Relaxed structures from a DFT study of interstitial H at the threading mixed (a+c) dislocation in GaN (P63mc)

They can include metastable forms and reference structures, such as a clean host or a free molecule. Learned potentials proposed many of the starting structures, and made any amorphous part.

The defect in the dipole's cell (Ga336HN336, charge -1), relaxed in r2SCAN:
673
Lattice="19.2073 -19.3712 2.4399 18.9034 19.3712 -3.2153 0 0 10.3674" pbc="T T T"
N 13.838 11.979 -2.01
N 21.739 9.21 -1.763
N 17.031 11.961 -1.782
N 23.372 11.991 -1.775
N 20.222 11.971 -1.715
N 15.681 14.795 -1.681
N 18.831 14.751 -1.592
N 21.979 14.757 -1.601
Ga 28.055 7.447 -1.528
Ga 13.737 10.107 -1.469
Ga 26.471 10.16 -1.376
N 20.666 17.535 -1.389
N 17.495 17.562 -1.376
Ga 15.323 7.266 -1.341
Ga 26.625 4.717 -1.17
Ga 24.928 7.423 -1.217
Ga 16.939 10.092 -1.212
Ga 23.326 10.154 -1.17
Ga 15.436 12.917 -1.191
Ga 24.968 12.915 -1.172
Ga 18.569 7.336 -1.12
Ga 21.773 7.384 -1.086
Ga 20.149 10.122 -1.117
Ga 18.637 12.886 -1.063
Ga 21.817 12.903 -1.056
Ga 23.506 4.654 -0.972
Ga 28.583 2.082 -0.875
Ga 20.336 4.608 -0.928
Ga 17.274 15.681 -0.915
Ga 20.428 15.67 -0.888
Ga 25.42 1.939 -0.771
Ga 19.124 1.824 -0.651
Ga 22.276 1.871 -0.685
Ga 19.114 18.449 -0.668
Ga 35.339 0.955 -0.609
Ga 32.194 1.228 -0.645
N 32.577 4.775 -0.389
N 7.093 4.65 -0.266
Ga 12.848 0.541 -0.128
Ga 34.169 3.762 -0.125
N 10.367 4.582 -0.091
Ga 9.888 0.846 0.042
N 8.877 7.409 -0.043
Ga 3.583 0.922 0.075
Ga 6.744 0.918 0.057
N 10.553 10.219 0.148
N 29.562 4.799 0.234
Ga 16.777 -3.8 0.295
Ga 5.456 3.703 0.277
Ga 8.665 3.672 0.348
N 12.136 7.318 0.264
N 13.744 4.396 0.437
N 27.993 7.472 0.411
Ga 7.222 6.483 0.465
N 13.772 10.122 0.507
Ga 11.936 3.578 0.577
N 15.352 7.256 0.631
N 26.424 10.184 0.568
N 12.207 -4.774 0.72
N 31.868 -4.557 0.709
Ga 31.193 4.069 0.695
Ga 10.437 6.421 0.669
N 24.903 7.42 0.728
Ga 15.401 -6.592 0.818
N 26.597 4.695 0.772
N 18.582 7.319 0.841
N 16.953 10.099 0.753
N 20.143 10.127 0.84
N 23.3 10.166 0.78
N 15.435 12.94 0.782
N 24.921 12.948 0.777
N 10.657 -7.44 0.878
N 17.127 4.494 0.928
Ga 29.618 6.6 0.861
N 21.771 7.374 0.867
Ga 12.099 9.199 0.931
N 18.623 12.908 0.898
N 21.787 12.927 0.897
Ga 31.451 -6.419 0.953
N 20.357 4.579 1.031
N 23.514 4.631 0.978
Ga 28.035 9.27 1.049
N 17.249 15.722 1.048
H 31.032 -4.126 1.145
N 33.527 -1.703 1.063
N 28.635 2.011 1.077
Ga 13.686 6.284 1.058
N 20.391 15.706 1.067
N 7.573 -7.389 1.238
Ga 13.848 -4.061 1.177
N 25.454 1.899 1.186
Ga 13.789 11.951 1.239
Ga 12.288 -6.587 1.327
N 9.242 -4.667 1.27
N 30.295 -0.539 1.318
N 32.239 1.307 1.297
N 15.995 1.644 1.339
N 19.146 1.781 1.307
N 22.301 1.841 1.271
Ga 26.515 6.532 1.287
Ga 15.32 9.135 1.257
Ga 24.9 9.246 1.338
N 19.079 18.492 1.287
N 35.369 1.014 1.352
Ga 28.201 3.836 1.355
Ga 16.972 6.383 1.425
Ga 18.545 9.182 1.443
Ga 16.997 11.954 1.437
Ga 10.708 -9.244 1.489
N 6.192 -4.608 1.511
Ga 33.372 -3.597 1.45
N 24.178 -0.909 1.528
N 27.283 -0.797 1.451
Ga 20.205 6.443 1.55
Ga 23.382 6.481 1.502
Ga 21.743 9.219 1.468
Ga 20.203 11.966 1.514
Ga 23.373 11.988 1.46
N 29.25 -3.481 1.629
N 11.205 -1.984 1.562
N 21.038 -0.96 1.605
Ga 15.579 3.518 1.574
Ga 25.13 3.747 1.63
Ga 18.795 14.735 1.641
Ga 21.956 14.744 1.633
Ga 15.635 14.774 1.583
N 8.073 -1.847 1.695
N 14.751 -1.364 1.69
N 17.876 -1.054 1.694
Ga 18.803 3.649 1.729
Ga 21.991 3.7 1.734
Ga 9.184 -6.506 1.78
Ga 10.844 -3.823 1.849
N 26.121 -3.659 1.821
N 4.922 -1.829 1.784
Ga 35.164 -0.868 1.796
N 12.826 0.573 1.802
N 34.149 3.849 1.81
Ga 20.637 17.514 1.84
N 22.966 -3.707 1.863
Ga 32.105 -0.639 1.856
Ga 27.115 1.061 1.882
Ga 30.336 1.408 1.936
Ga 17.471 17.534 1.851
N 19.837 -3.749 1.976
N 3.612 0.945 2.03
N 6.77 0.944 2.011
N 9.902 0.887 1.993
Ga 20.783 0.912 2.032
Ga 23.939 0.958 1.965
N 23.08 -14.723 2.133
N 21.613 -6.494 2.145
N 24.808 -6.465 2.102
Ga 7.791 -3.706 2.145
Ga 28.961 -1.68 2.071
Ga 17.651 0.833 2.081
Ga 33.843 1.992 2.121
N 19.908 -14.728 2.198
N 23.272 -9.231 2.237
N 28.076 -6.409 2.245
N 16.754 -3.883 2.23
Ga 25.823 -1.781 2.227
Ga 14.648 0.58 2.24
N 5.483 3.725 2.235
N 21.637 -11.985 2.265
N 24.838 -11.964 2.253
N 20.095 -9.255 2.339
N 26.498 -9.192 2.309
N 18.469 -6.544 2.345
Ga 4.671 -3.69 2.28
Ga 22.673 -1.837 2.303
N 8.695 3.706 2.311
N 16.788 -14.671 2.383
N 18.48 -11.979 2.425
Ga 19.526 -1.884 2.397
Ga 12.876 -1.396 2.4
Ga 9.715 -0.998 2.392
N 7.246 6.498 2.425
Ga 27.871 -4.462 2.503
Ga 16.376 -2.037 2.513
Ga 3.373 -0.92 2.519
Ga 6.539 -0.925 2.469
N 11.965 3.603 2.533
N 31.08 3.774 2.509
Ga 19.62 -18.456 2.553
N 16.943 -9.264 2.604
Ga 21.454 -4.626 2.634
Ga 24.605 -4.582 2.557
N 10.473 6.438 2.635
Ga 21.486 -15.685 2.737
N 15.345 -11.943 2.743
Ga 11.566 1.706 2.722
Ga 8.393 1.826 2.74
Ga 5.225 1.857 2.73
Ga 18.343 -15.688 2.845
Ga 23.237 -7.37 2.798
Ga 26.457 -7.301 2.847
N 15.343 -6.564 2.757
Ga 18.37 -4.689 2.827
Ga 2.058 1.846 2.755
N 29.556 6.544 2.798
Ga 20.07 -12.925 2.939
Ga 23.234 -12.903 2.854
Ga 21.703 -10.155 2.922
Ga 24.886 -10.114 2.899
Ga 20.086 -7.416 2.921
N 31.449 -6.388 2.926
Ga 32.684 4.681 2.857
N 12.133 9.199 2.904
N 13.797 -9.244 3
N 13.727 -3.778 2.994
Ga 7.111 4.626 2.956
N 13.744 6.295 3.036
N 27.985 9.244 2.989
Ga 18.557 -10.172 3.105
Ga 28.099 -10.093 3.052
Ga 10.367 4.541 3.121
Ga 16.945 -12.9 3.172
N 12.216 -11.899 3.185
Ga 16.97 -7.448 3.217
Ga 29.704 -7.257 3.208
N 26.46 6.492 3.23
Ga 8.862 7.4 3.173
N 15.347 9.143 3.225
N 13.79 12.004 3.199
N 12.225 -6.528 3.267
Ga 15.314 -4.727 3.314
N 28.105 3.75 3.293
N 24.872 9.232 3.284
Ga 15.422 -10.152 3.436
N 10.651 -9.208 3.43
N 33.337 -3.542 3.385
N 16.997 6.368 3.389
N 18.559 9.181 3.402
N 21.736 9.211 3.421
Ga 10.506 10.226 3.36
N 17.015 11.97 3.401
N 23.369 11.992 3.409
N 15.538 3.52 3.52
Ga 29.708 4.744 3.478
N 20.195 6.422 3.505
N 23.349 6.453 3.451
Ga 12.089 7.304 3.473
N 20.214 11.975 3.47
N 15.593 14.814 3.537
Ga 13.841 -12.813 3.583
N 25.065 3.699 3.575
N 18.8 14.757 3.598
N 21.968 14.759 3.585
Ga 13.848 -7.451 3.66
N 9.122 -6.463 3.723
N 18.767 3.618 3.687
N 21.943 3.66 3.687
Ga 13.771 4.419 3.669
Ga 28.055 7.447 3.655
Ga 13.72 10.124 3.733
Ga 31.872 -4.691 3.794
N 10.746 -3.738 3.784
N 35.139 -0.83 3.753
N 32.1 -0.627 3.797
N 27.052 1.017 3.838
Ga 15.319 7.272 3.845
Ga 26.47 10.16 3.808
N 20.659 17.535 3.796
N 17.482 17.561 3.808
Ga 12.278 -10.114 3.858
N 23.875 0.91 3.921
N 30.282 1.323 3.875
Ga 12.359 -4.729 3.967
N 17.602 0.79 4.03
N 20.727 0.864 3.985
Ga 26.626 4.715 4.014
Ga 24.928 7.422 3.967
Ga 16.933 10.098 3.972
Ga 23.324 10.155 4.014
Ga 15.407 12.921 3.997
Ga 24.966 12.915 4.012
Ga 10.724 -7.421 4.123
N 7.723 -3.656 4.091
N 28.892 -1.694 4.051
N 33.843 2.066 4.071
Ga 17.089 4.547 4.142
Ga 18.568 7.338 4.064
Ga 21.773 7.384 4.098
Ga 20.146 10.124 4.068
Ga 18.624 12.889 4.124
Ga 21.812 12.904 4.128
N 4.619 -3.648 4.231
N 25.761 -1.833 4.183
N 14.61 0.551 4.173
Ga 23.508 4.652 4.211
N 22.611 -1.89 4.256
Ga 33.501 -1.752 4.315
N 12.821 -1.323 4.335
Ga 28.59 2.081 4.31
Ga 20.336 4.609 4.256
Ga 17.222 15.685 4.279
Ga 20.411 15.67 4.298
N 19.468 -1.941 4.351
N 6.483 -0.878 4.425
N 9.656 -0.946 4.351
Ga 25.427 1.932 4.411
N 19.648 -18.425 4.51
Ga 7.599 -7.39 4.48
Ga 9.273 -4.693 4.515
N 24.543 -4.636 4.512
N 27.761 -4.573 4.481
N 16.37 -2.118 4.462
N 3.326 -0.878 4.473
Ga 32.195 1.224 4.536
Ga 19.125 1.823 4.533
Ga 22.279 1.869 4.499
Ga 19.104 18.446 4.517
N 21.389 -4.675 4.583
Ga 30.294 -0.547 4.569
Ga 35.345 0.959 4.578
Ga 15.976 1.719 4.562
N 21.507 -15.662 4.69
Ga 6.184 -4.624 4.749
Ga 27.27 -0.757 4.678
N 11.503 1.791 4.68
N 2.013 1.887 4.709
N 5.183 1.897 4.685
N 8.355 1.874 4.696
N 18.353 -15.653 4.795
N 23.243 -12.89 4.809
N 23.204 -7.396 4.754
N 26.446 -7.337 4.815
N 18.284 -4.75 4.77
Ga 11.153 -2.072 4.797
Ga 21.022 -0.923 4.834
Ga 24.166 -0.879 4.761
N 32.58 4.778 4.794
N 20.064 -12.91 4.889
N 21.685 -10.157 4.873
N 24.889 -10.118 4.858
N 20.034 -7.441 4.868
Ga 8.042 -1.88 4.922
Ga 14.725 -1.283 4.929
Ga 17.86 -0.993 4.917
N 7.093 4.651 4.918
N 18.52 -10.173 5.049
N 28.128 -10.096 5.02
Ga 26.095 -3.629 5.038
Ga 4.893 -1.851 5.013
N 16.918 -12.875 5.113
Ga 22.949 -3.676 5.092
Ga 29.057 -3.338 5.112
Ga 12.849 0.541 5.056
Ga 34.169 3.762 5.059
N 10.367 4.583 5.093
N 8.877 7.411 5.141
N 16.897 -7.48 5.159
N 29.752 -7.261 5.18
Ga 19.828 -3.711 5.21
Ga 9.889 0.846 5.225
Ga 6.745 0.918 5.24
Ga 18.1 -17.516 5.263
Ga 24.789 -6.429 5.332
N 15.191 -4.82 5.25
Ga 3.585 0.923 5.259
N 10.549 10.229 5.335
Ga 19.96 -14.763 5.432
Ga 23.116 -14.748 5.362
N 15.366 -10.167 5.377
Ga 21.613 -6.465 5.377
N 29.562 4.804 5.415
N 12.135 7.323 5.448
N 13.777 -12.844 5.522
Ga 21.667 -11.994 5.498
Ga 24.848 -11.968 5.479
Ga 23.278 -9.215 5.467
Ga 26.482 -9.174 5.529
Ga 28.03 -6.357 5.471
Ga 16.778 -3.801 5.478
Ga 5.457 3.703 5.461
Ga 8.665 3.673 5.532
Ga 16.861 -14.723 5.623
Ga 20.122 -9.245 5.576
N 13.77 -7.486 5.6
Ga 18.491 -6.515 5.586
N 31.644 -4.497 5.609
N 13.744 4.399 5.621
Ga 7.223 6.484 5.648
N 27.992 7.474 5.595
Ga 18.532 -11.997 5.664
N 13.762 10.145 5.698
N 12.215 -10.14 5.797
Ga 16.991 -9.274 5.846
Ga 11.937 3.58 5.761
N 15.349 7.264 5.815
N 26.423 10.185 5.752
N 12.207 -4.774 5.904
Ga 31.194 4.079 5.876
Ga 10.438 6.424 5.852
N 24.901 7.423 5.912
N 16.95 10.105 5.936
Ga 15.413 -11.98 5.984
Ga 15.401 -6.592 6.002
N 26.594 4.701 5.954
Ga 29.618 6.604 6.045
N 18.581 7.322 6.025
N 20.141 10.13 6.023
N 23.299 10.168 5.963
N 15.432 12.943 5.96
N 24.919 12.948 5.96
N 10.656 -7.44 6.062
N 17.125 4.497 6.112
N 21.769 7.377 6.05
Ga 12.1 9.21 6.113
N 18.617 12.909 6.082
N 21.784 12.928 6.081
Ga 13.855 -9.276 6.244
Ga 31.364 -6.307 6.153
N 20.355 4.581 6.214
N 23.51 4.636 6.16
Ga 13.686 6.288 6.241
Ga 28.035 9.272 6.233
N 17.206 15.721 6.232
N 33.493 -1.718 6.267
N 28.631 2.023 6.26
N 20.376 15.705 6.251
Ga 12.285 -11.939 6.427
N 7.571 -7.388 6.422
Ga 13.848 -4.061 6.361
N 25.443 1.912 6.364
Ga 15.311 9.152 6.435
Ga 13.744 12.031 6.378
Ga 12.287 -6.587 6.511
N 9.241 -4.667 6.454
N 30.275 -0.519 6.494
N 35.362 1.006 6.537
N 32.235 1.315 6.477
N 15.994 1.645 6.523
N 19.145 1.782 6.49
N 22.298 1.844 6.454
Ga 28.199 3.847 6.538
Ga 26.514 6.536 6.471
Ga 24.899 9.248 6.521
N 19.07 18.489 6.471
Ga 33.145 -3.624 6.613
N 27.254 -0.761 6.613
Ga 16.969 6.387 6.607
Ga 18.541 9.186 6.625
Ga 16.985 11.962 6.619
Ga 23.37 11.989 6.643
Ga 10.707 -9.244 6.673
N 6.188 -4.608 6.696
N 11.204 -1.985 6.746
N 24.17 -0.904 6.711
Ga 20.203 6.445 6.733
Ga 23.38 6.484 6.686
Ga 21.741 9.221 6.652
Ga 20.198 11.969 6.696
Ga 15.536 14.782 6.718
N 21.034 -0.958 6.788
Ga 15.578 3.52 6.757
Ga 25.125 3.755 6.813
Ga 18.766 14.739 6.817
Ga 21.946 14.745 6.814
N 29.089 -3.384 6.926
N 8.072 -1.847 6.879
N 14.75 -1.364 6.874
N 17.874 -1.053 6.877
Ga 18.801 3.651 6.911
Ga 21.989 3.702 6.917
Ga 9.182 -6.506 6.964
Ga 10.843 -3.823 7.033
N 22.952 -3.706 7.044
N 26.078 -3.657 6.988
N 4.919 -1.83 6.968
Ga 35.144 -0.881 6.983
Ga 32.082 -0.629 7.043
N 12.826 0.573 6.985
N 34.149 3.848 6.994
Ga 17.456 17.528 7.03
Ga 20.631 17.513 7.022
Ga 23.935 0.963 7.149
Ga 27.098 1.085 7.064
Ga 30.337 1.435 7.124
N 18.058 -17.467 7.217
N 19.832 -3.748 7.159
N 3.61 0.945 7.214
N 6.769 0.944 7.195
N 9.902 0.887 7.177
Ga 20.78 0.914 7.215
N 23.081 -14.723 7.317
N 21.61 -6.494 7.33
N 24.802 -6.465 7.291
Ga 7.789 -3.707 7.329
Ga 28.916 -1.575 7.326
Ga 17.65 0.834 7.264
Ga 33.84 1.991 7.304
N 19.909 -14.728 7.382
N 21.637 -11.986 7.449
N 24.838 -11.964 7.437
N 23.271 -9.232 7.421
N 28.065 -6.4 7.435
N 16.752 -3.882 7.414
Ga 25.816 -1.775 7.406
Ga 14.648 0.581 7.424
N 5.483 3.725 7.419
N 20.094 -9.256 7.523
N 26.497 -9.192 7.491
N 18.468 -6.544 7.529
Ga 4.665 -3.689 7.465
Ga 22.667 -1.835 7.486
N 8.695 3.706 7.494
N 16.788 -14.671 7.567
N 18.48 -11.979 7.609
Ga 19.523 -1.883 7.581
Ga 12.876 -1.396 7.584
Ga 9.714 -0.999 7.576
N 7.247 6.499 7.609
Ga 19.623 -18.454 7.738
Ga 24.582 -4.581 7.75
Ga 27.785 -4.473 7.739
Ga 16.375 -2.037 7.697
Ga 3.369 -0.921 7.703
Ga 6.537 -0.926 7.653
N 11.966 3.602 7.717
N 31.077 3.776 7.687
N 16.943 -9.263 7.788
Ga 21.445 -4.626 7.818
N 10.473 6.437 7.819
Ga 21.487 -15.684 7.92
N 15.346 -11.942 7.926
N 15.342 -6.564 7.94
Ga 11.565 1.706 7.906
Ga 2.055 1.845 7.939
Ga 8.393 1.826 7.923
Ga 5.224 1.857 7.913
Ga 18.344 -15.687 8.029
Ga 23.234 -12.903 8.038
Ga 23.233 -7.372 7.984
Ga 26.454 -7.305 8.035
Ga 18.367 -4.689 8.011
Ga 32.684 4.679 8.041
N 29.556 6.544 7.982
Ga 20.07 -12.925 8.123
Ga 21.702 -10.156 8.106
Ga 24.886 -10.114 8.083
Ga 20.085 -7.417 8.105
N 31.426 -6.291 8.117
Ga 7.111 4.626 8.139
N 12.138 9.197 8.088
Ga 28.101 -10.087 8.235
N 13.797 -9.244 8.184
N 13.726 -3.777 8.178
N 13.745 6.294 8.219
N 27.986 9.244 8.173
Ga 18.557 -10.172 8.288
Ga 10.367 4.541 8.305
Ga 16.945 -12.9 8.355
N 12.217 -11.897 8.368
Ga 16.97 -7.448 8.401
Ga 29.736 -7.228 8.386
N 26.459 6.494 8.414
Ga 8.863 7.4 8.356
N 15.359 9.133 8.406
N 12.224 -6.528 8.45
Ga 15.313 -4.727 8.498
N 28.104 3.756 8.475
N 24.873 9.232 8.467
Ga 10.508 10.223 8.54
Ga 15.422 -10.152 8.62
N 10.651 -9.207 8.614
N 33.179 -3.576 8.588
N 17 6.365 8.572
N 23.349 6.454 8.635
N 18.564 9.177 8.585
N 15.538 3.519 8.704
Ga 29.708 4.744 8.664
N 20.196 6.421 8.689
Ga 12.089 7.301 8.655
Ga 13.842 -12.811 8.767
Ga 13.847 -7.451 8.844
N 25.061 3.705 8.758
N 9.122 -6.462 8.907
N 35.124 -0.835 8.935
N 18.766 3.618 8.87
N 21.942 3.661 8.871
Ga 13.77 4.417 8.851
Ga 12.278 -10.113 9.041
N 10.745 -3.738 8.968
N 32.087 -0.61 8.981
N 27.035 1.034 9.022
Ga 31.395 -4.347 9.093
N 23.87 0.915 9.105
N 30.284 1.344 9.065
Ga 12.358 -4.729 9.15
N 17.601 0.79 9.214
N 20.725 0.865 9.168
Ga 10.723 -7.42 9.307
N 7.721 -3.656 9.274
N 28.838 -1.608 9.254
N 33.843 2.069 9.255
Ga 17.089 4.545 9.326
N 4.614 -3.649 9.415
N 22.605 -1.888 9.44
N 25.748 -1.825 9.364
N 14.609 0.551 9.357
N 19.466 -1.94 9.534
Ga 33.472 -1.77 9.464
N 12.82 -1.323 9.519
N 9.655 -0.946 9.535
N 16.369 -2.118 9.646
N 6.481 -0.878 9.608
N 19.645 -18.427 9.694
Ga 7.598 -7.389 9.663
Ga 9.271 -4.693 9.698
N 24.537 -4.627 9.704
N 27.701 -4.559 9.69
N 3.322 -0.879 9.657
Ga 15.976 1.719 9.746
N 21.385 -4.674 9.768
Ga 30.282 -0.535 9.759
N 21.506 -15.663 9.874
N 23.207 -7.395 9.939
Ga 6.181 -4.623 9.932
Ga 24.159 -0.877 9.941
Ga 27.25 -0.746 9.876
N 11.502 1.79 9.863
N 2.011 1.886 9.893
N 5.182 1.896 9.868
N 8.354 1.874 9.88
N 18.352 -15.656 9.979
N 23.243 -12.89 9.993
N 24.89 -10.118 10.042
N 26.453 -7.34 10
N 18.283 -4.75 9.954
Ga 29.262 -3.432 10.023
Ga 11.153 -2.072 9.98
Ga 21.019 -0.922 10.017
N 20.064 -12.91 10.073
N 21.686 -10.157 10.057
N 20.034 -7.441 10.052
Ga 8.041 -1.88 10.106
Ga 14.725 -1.283 10.113
Ga 17.859 -0.993 10.101
N 18.52 -10.173 10.233
N 28.131 -10.094 10.204
Ga 26.103 -3.616 10.233
Ga 4.89 -1.851 10.197
N 16.918 -12.876 10.297
N 16.898 -7.48 10.343
Ga 22.946 -3.674 10.277
Ga 18.096 -17.52 10.447
N 29.784 -7.252 10.374
N 15.191 -4.82 10.434
Ga 19.826 -3.711 10.394
Ga 23.115 -14.748 10.546
Ga 24.794 -6.423 10.51
Ga 19.959 -14.764 10.616
N 15.366 -10.168 10.561
Ga 21.614 -6.465 10.56
Ga 28.036 -6.334 10.642
N 13.777 -12.846 10.706
Ga 21.667 -11.994 10.682
Ga 24.848 -11.968 10.662
Ga 23.28 -9.214 10.65
Ga 26.484 -9.172 10.714
Ga 16.861 -14.724 10.807
Ga 18.532 -11.997 10.847
Ga 20.122 -9.245 10.76
N 13.771 -7.486 10.783
Ga 18.492 -6.515 10.77
N 12.215 -10.141 10.98
Ga 16.991 -9.274 11.03
Ga 15.412 -11.98 11.168
Ga 13.855 -9.276 11.427
Ga 12.285 -11.939 11.611
N 18.054 -17.469 12.401
